Relaxed structures from a DFT study of these cases:
- an inhibitor layer of chlorotrimethylsilane (bound by SiMe3Cl → SiC3H8Cl* + ½ H2) on bare Ru(0001)
- a full inhibitor layer of chlorotrimethylsilane (bound by SiMe3Cl → SiC3H8Cl* + ½ H2) on bare Ru(0001)

They can include metastable forms and reference structures, such as a clean host or a free molecule. Learned potentials proposed many of the starting structures, and made any amorphous part.

A slab (C15Cl5H40Ru100Si5), relaxed in r2SCAN+rVV10 with the first 50 atoms held:
165
Lattice="13.485 0 0 -6.7425 11.6784 0 0 0 25" pbc="T T F"
Ru 0 1.557 6
Ru 2.697 1.557 6
Ru 5.394 1.557 6
Ru 8.091 1.557 6
Ru 10.788 1.557 6
Ru -1.349 3.893 6
Ru 1.348 3.893 6
Ru 4.045 3.893 6
Ru 6.742 3.893 6
Ru 9.439 3.893 6
Ru -2.697 6.229 6
Ru 0 6.229 6
Ru 2.697 6.229 6
Ru 5.394 6.229 6
Ru 8.091 6.229 6
Ru -4.046 8.564 6
Ru -1.349 8.564 6
Ru 1.348 8.564 6
Ru 4.045 8.564 6
Ru 6.742 8.564 6
Ru -5.394 10.9 6
Ru -2.697 10.9 6
Ru 0 10.9 6
Ru 2.697 10.9 6
Ru 5.394 10.9 6
Ru 1.348 0.779 8.126
Ru 4.045 0.779 8.126
Ru 6.742 0.779 8.126
Ru 9.439 0.779 8.126
Ru 12.136 0.779 8.126
Ru 0 3.114 8.126
Ru 2.697 3.114 8.126
Ru 5.394 3.114 8.126
Ru 8.091 3.114 8.126
Ru 10.788 3.114 8.126
Ru -1.349 5.45 8.126
Ru 1.348 5.45 8.126
Ru 4.045 5.45 8.126
Ru 6.742 5.45 8.126
Ru 9.439 5.45 8.126
Ru -2.697 7.786 8.126
Ru 0 7.786 8.126
Ru 2.697 7.786 8.126
Ru 5.394 7.786 8.126
Ru 8.091 7.786 8.126
Ru -4.046 10.121 8.126
Ru -1.349 10.121 8.126
Ru 1.348 10.121 8.126
Ru 4.045 10.121 8.126
Ru 6.742 10.121 8.126
Ru 0.002 1.561 10.246
Ru 2.692 1.563 10.231
Ru 5.387 1.551 10.236
Ru 8.088 1.568 10.241
Ru 6.739 3.906 10.238
Ru 0.005 6.23 10.236
Ru 5.408 6.223 10.205
Ru 8.07 6.226 10.247
Ru -4.039 8.565 10.241
Ru -5.4 10.905 10.231
Ru 0.003 10.891 10.199
Ru 10.783 1.552 10.25
Ru -1.331 3.91 10.251
Ru 1.348 3.891 10.257
Ru 4.036 3.888 10.26
Ru 9.421 3.896 10.251
Ru -2.674 6.237 10.263
Ru 2.697 6.234 10.261
Ru 6.711 8.55 10.281
Ru -1.35 8.56 10.268
Ru 1.344 8.568 10.261
Ru 4.058 8.554 10.275
Ru -2.691 10.892 10.252
Ru 2.706 10.896 10.276
Ru 5.388 10.896 10.272
Ru 1.367 0.744 12.333
Ru 6.712 0.748 12.258
Ru 4.026 0.79 12.266
Ru 9.403 0.822 12.302
Ru 12.151 0.803 12.297
Ru 0.061 3.111 12.296
Ru 2.682 3.094 12.286
Ru 5.391 3.067 12.321
Ru 8.102 3.077 12.342
Ru 10.808 3.146 12.251
Ru 4.019 5.414 12.304
Ru 6.769 5.41 12.342
Ru 9.427 5.431 12.28
Ru 1.341 5.456 12.3
Ru 0.013 7.734 12.312
Ru -2.731 7.803 12.342
Ru 2.636 7.776 12.301
Ru 8.116 7.781 12.29
Ru -4.058 10.148 12.284
Ru 1.345 10.116 12.303
Ru 6.767 10.14 12.3
Ru -1.368 5.432 12.379
Ru -1.337 10.092 12.44
Ru 4.031 10.12 12.356
Ru 5.37 7.77 12.52
C 5.473 6.091 13.759
C -0.017 10.954 13.932
H 4.436 5.533 14.044
C -2.455 4.738 14.124
C -5.509 11.119 14.092
H 11 3.616 14.214
H 7.105 10.39 14.235
H 1.013 10.568 14.227
H 6.613 0.324 14.303
C 8.664 2.187 14.263
H 9.968 5.063 14.302
H 8.775 1.077 14.373
Cl -4.229 7.745 14.403
H -4.616 10.546 14.425
Cl 12.493 1.534 14.712
H 9.586 2.599 14.689
Si 4.825 8.249 14.749
H 5.927 5.986 14.753
Si -1.191 9.718 14.758
Cl 5.41 2.78 14.879
Cl 3.985 10.32 14.874
H 2.273 2.642 14.974
H 2.583 7.113 14.973
H 0.542 5.96 15.143
H 0.845 8.37 15.112
H 0.559 4.213 15.292
Si 0.83 0.655 15.44
H 7.926 5.145 15.384
H -2.762 11.443 15.523
Si 7.454 2.713 15.563
C 3.411 7.372 15.64
C 0.01 8.666 15.749
C 2.042 2.003 15.829
Si -1.666 5.103 15.795
C 0.187 5.129 15.756
H 6.999 9.011 15.805
C -2.407 10.504 15.953
H 3.77 6.435 16.077
C 6.17 8.355 16.064
H -3.269 9.86 16.145
H 2.977 1.556 16.177
C 7.782 4.426 16.194
H 6.596 7.362 16.232
H -2.415 7.46 16.248
H -0.395 7.776 16.217
H 3.024 8.001 16.445
H 0.404 9.311 16.544
H 7.067 0.507 16.637
H 1.646 2.618 16.642
H 8.686 4.403 16.808
H 6.953 4.763 16.822
H 0.611 5.216 16.761
C -2.443 6.5 16.752
H -1.918 10.713 16.909
H 6.116 10.985 16.926
C 7.349 1.505 16.98
H -3.489 6.265 16.955
H 5.732 8.694 17.007
Cl 11.334 3.492 17.098
C -6.475 11.593 17.053
H 8.333 1.432 17.452
H -5.69 10.969 17.49
H 6.629 1.828 17.736
H -1.922 6.585 17.71
H 0.04 0.722 17.754

A slab (C15Cl5H40Ru100Si5), relaxed in r2SCAN+rVV10 with the first 50 atoms held:
165
Lattice="13.485 0 0 -6.7425 11.6784 0 0 0 25" pbc="T T F"
Ru 0 1.557 6
Ru 2.697 1.557 6
Ru 5.394 1.557 6
Ru 8.091 1.557 6
Ru 10.788 1.557 6
Ru -1.349 3.893 6
Ru 1.348 3.893 6
Ru 4.045 3.893 6
Ru 6.742 3.893 6
Ru 9.439 3.893 6
Ru -2.697 6.229 6
Ru 0 6.229 6
Ru 2.697 6.229 6
Ru 5.394 6.229 6
Ru 8.091 6.229 6
Ru -4.046 8.564 6
Ru -1.349 8.564 6
Ru 1.348 8.564 6
Ru 4.045 8.564 6
Ru 6.742 8.564 6
Ru -5.394 10.9 6
Ru -2.697 10.9 6
Ru 0 10.9 6
Ru 2.697 10.9 6
Ru 5.394 10.9 6
Ru 1.348 0.779 8.126
Ru 4.045 0.779 8.126
Ru 6.742 0.779 8.126
Ru 9.439 0.779 8.126
Ru 12.136 0.779 8.126
Ru 0 3.114 8.126
Ru 2.697 3.114 8.126
Ru 5.394 3.114 8.126
Ru 8.091 3.114 8.126
Ru 10.788 3.114 8.126
Ru -1.349 5.45 8.126
Ru 1.348 5.45 8.126
Ru 4.045 5.45 8.126
Ru 6.742 5.45 8.126
Ru 9.439 5.45 8.126
Ru -2.697 7.786 8.126
Ru 0 7.786 8.126
Ru 2.697 7.786 8.126
Ru 5.394 7.786 8.126
Ru 8.091 7.786 8.126
Ru -4.046 10.121 8.126
Ru -1.349 10.121 8.126
Ru 1.348 10.121 8.126
Ru 4.045 10.121 8.126
Ru 6.742 10.121 8.126
Ru 0.001 1.561 10.246
Ru 2.692 1.562 10.23
Ru 5.387 1.55 10.236
Ru 8.088 1.568 10.241
Ru 6.739 3.906 10.238
Ru 0.004 6.23 10.236
Ru 5.407 6.223 10.205
Ru 8.07 6.225 10.25
Ru -4.037 8.565 10.242
Ru -5.401 10.904 10.23
Ru 0.005 10.892 10.198
Ru 10.783 1.552 10.252
Ru -1.331 3.911 10.251
Ru 1.347 3.892 10.255
Ru 4.037 3.888 10.259
Ru 9.422 3.897 10.254
Ru -2.672 6.236 10.268
Ru 2.697 6.234 10.261
Ru 6.711 8.55 10.28
Ru -1.35 8.559 10.267
Ru 1.344 8.568 10.262
Ru 4.057 8.554 10.276
Ru -2.693 10.892 10.25
Ru 2.705 10.896 10.277
Ru 5.386 10.896 10.272
Ru 1.368 0.744 12.333
Ru 6.712 0.748 12.259
Ru 4.025 0.791 12.265
Ru 9.401 0.82 12.303
Ru 12.151 0.802 12.298
Ru 0.064 3.112 12.292
Ru 2.681 3.094 12.284
Ru 5.389 3.067 12.32
Ru 8.101 3.079 12.343
Ru 10.812 3.146 12.253
Ru 4.018 5.413 12.303
Ru 6.768 5.409 12.342
Ru 9.421 5.436 12.282
Ru 1.338 5.455 12.299
Ru 0.01 7.732 12.309
Ru -2.728 7.8 12.344
Ru 2.634 7.777 12.303
Ru 8.117 7.78 12.288
Ru -4.059 10.149 12.287
Ru 1.341 10.115 12.304
Ru 6.762 10.138 12.3
Ru -1.358 5.418 12.393
Ru -1.345 10.098 12.426
Ru 4.028 10.121 12.356
Ru 5.368 7.771 12.517
C 5.47 6.092 13.756
C -0.033 10.943 13.93
H 4.433 5.532 14.043
C -5.496 11.089 14.074
H 11.01 3.552 14.192
C -2.392 4.681 14.155
H 7.11 10.368 14.224
H 0.983 10.538 14.242
H 6.604 0.316 14.295
C 8.651 2.18 14.264
H 10.05 5.041 14.346
H 8.769 1.071 14.373
Cl -4.204 7.682 14.386
H -4.607 10.502 14.402
Cl 12.5 1.474 14.745
H 9.576 2.603 14.671
H 5.925 5.985 14.748
Si 4.809 8.244 14.743
Si -1.252 9.732 14.741
Cl 5.407 2.8 14.885
H 2.535 7.178 14.929
Cl 3.975 10.317 14.877
H 2.29 2.615 14.958
H 0.677 8.223 15.074
H 0.68 4.282 15.31
H 0.478 6.021 15.253
Si 0.864 0.617 15.434
H 7.918 5.141 15.375
H -2.838 11.453 15.516
Si 7.446 2.713 15.565
C 3.37 7.381 15.608
C -0.122 8.607 15.712
C 2.05 1.989 15.821
C 0.221 5.13 15.827
H 6.988 8.974 15.805
Si -1.609 4.854 15.871
C -2.458 10.521 15.938
H 3.689 6.416 16.014
C 6.147 8.334 16.067
H -3.298 9.853 16.147
H 2.982 1.565 16.201
C 7.795 4.425 16.191
H 6.559 7.337 16.242
H -0.632 7.778 16.189
H 3 7.998 16.431
H 0.341 9.217 16.498
H 7.03 0.508 16.627
H 1.63 2.616 16.612
H 10.649 2.804 16.701
H 8.711 4.439 16.787
H 6.978 4.764 16.833
H 0.649 5.21 16.83
Cl -2.541 6.432 16.888
H -1.957 10.737 16.887
C 7.331 1.498 16.977
C 11.482 3.426 17.036
H 5.712 8.684 17.007
H 6.182 10.947 16.954
C -6.388 11.529 17.054
H -1.141 2.769 17.159
H 8.314 1.398 17.447
H -5.601 10.87 17.43
H 6.62 1.825 17.739
H 0.188 0.633 17.799
H 11.228 3.836 18.015

A slab (C6Cl2H16Ru100Si2), relaxed in r2SCAN+rVV10 with the first 50 atoms held:
126
Lattice="13.485 0 0 -6.7425 11.6784 0 0 0 25" pbc="T T F"
Ru 0 1.557 6
Ru 2.697 1.557 6
Ru 5.394 1.557 6
Ru 8.091 1.557 6
Ru 10.788 1.557 6
Ru -1.349 3.893 6
Ru 1.348 3.893 6
Ru 4.045 3.893 6
Ru 6.742 3.893 6
Ru 9.439 3.893 6
Ru -2.697 6.229 6
Ru 0 6.229 6
Ru 2.697 6.229 6
Ru 5.394 6.229 6
Ru 8.091 6.229 6
Ru -4.046 8.564 6
Ru -1.349 8.564 6
Ru 1.348 8.564 6
Ru 4.045 8.564 6
Ru 6.742 8.564 6
Ru -5.394 10.9 6
Ru -2.697 10.9 6
Ru 0 10.9 6
Ru 2.697 10.9 6
Ru 5.394 10.9 6
Ru 1.348 0.779 8.126
Ru 4.045 0.779 8.126
Ru 6.742 0.779 8.126
Ru 9.439 0.779 8.126
Ru 12.136 0.779 8.126
Ru 0 3.114 8.126
Ru 2.697 3.114 8.126
Ru 5.394 3.114 8.126
Ru 8.091 3.114 8.126
Ru 10.788 3.114 8.126
Ru -1.349 5.45 8.126
Ru 1.348 5.45 8.126
Ru 4.045 5.45 8.126
Ru 6.742 5.45 8.126
Ru 9.439 5.45 8.126
Ru -2.697 7.786 8.126
Ru 0 7.786 8.126
Ru 2.697 7.786 8.126
Ru 5.394 7.786 8.126
Ru 8.091 7.786 8.126
Ru -4.046 10.121 8.126
Ru -1.349 10.121 8.126
Ru 1.348 10.121 8.126
Ru 4.045 10.121 8.126
Ru 6.742 10.121 8.126
Ru 5.39 1.544 10.241
Ru 10.8 1.564 10.243
Ru 1.351 3.893 10.25
Ru 6.745 3.896 10.24
Ru 9.444 3.882 10.239
Ru -2.683 6.227 10.243
Ru 5.41 6.214 10.194
Ru 8.085 6.22 10.225
Ru -4.028 8.577 10.244
Ru -0.006 10.911 10.199
Ru 2.699 10.899 10.242
Ru 0.009 1.559 10.254
Ru 2.688 1.561 10.257
Ru 8.076 1.555 10.251
Ru -1.345 3.896 10.257
Ru 4.039 3.892 10.262
Ru -0.008 6.226 10.267
Ru 2.698 6.236 10.254
Ru -1.353 8.568 10.275
Ru 1.357 8.569 10.27
Ru 4.052 8.565 10.27
Ru 6.731 8.568 10.264
Ru -5.394 10.903 10.269
Ru -2.698 10.891 10.256
Ru 5.403 10.892 10.265
Ru 1.381 0.781 12.303
Ru 4.007 0.804 12.299
Ru 9.466 0.818 12.282
Ru 12.146 0.809 12.314
Ru 0.008 3.133 12.3
Ru 2.696 3.098 12.302
Ru 5.406 3.055 12.292
Ru 8.071 3.117 12.29
Ru 10.79 3.146 12.287
Ru -1.313 5.405 12.304
Ru 1.361 5.435 12.294
Ru 4.029 5.43 12.33
Ru 6.754 5.389 12.35
Ru 9.428 5.423 12.297
Ru 2.673 7.795 12.305
Ru 8.114 7.797 12.281
Ru 1.363 10.123 12.31
Ru 6.788 10.114 12.328
Ru -4.05 10.16 12.308
Ru 6.749 0.844 12.373
Ru 0.042 7.738 12.362
Ru 5.412 7.748 12.4
Ru -2.743 7.753 12.445
Ru 4.071 10.138 12.444
Ru -1.335 10.177 12.41
C 5.487 6.166 13.763
C 0 11.02 13.767
H 4.436 5.707 14.1
H 0.992 10.402 14.065
Cl 10.716 0.168 14.262
Cl 9.32 6.901 14.254
Si -1.577 8.816 14.266
H 0.654 7.385 14.373
Si 4.969 8.89 14.351
H 5.972 6.149 14.747
H 7.086 10.268 14.751
H -0.243 11.378 14.775
C -0.12 7.857 15.023
H 2.955 7.673 15.224
C 6.368 9.68 15.346
H -3.518 9.802 15.482
H -0.539 7.03 15.602
C 3.729 8.319 15.645
H 0.44 8.526 15.684
H 6.944 8.882 15.827
C -2.545 9.398 15.769
H 3.241 9.189 16.096
H 5.969 10.342 16.119
H -1.983 10.196 16.263
H 4.237 7.77 16.445
H -2.692 8.591 16.491
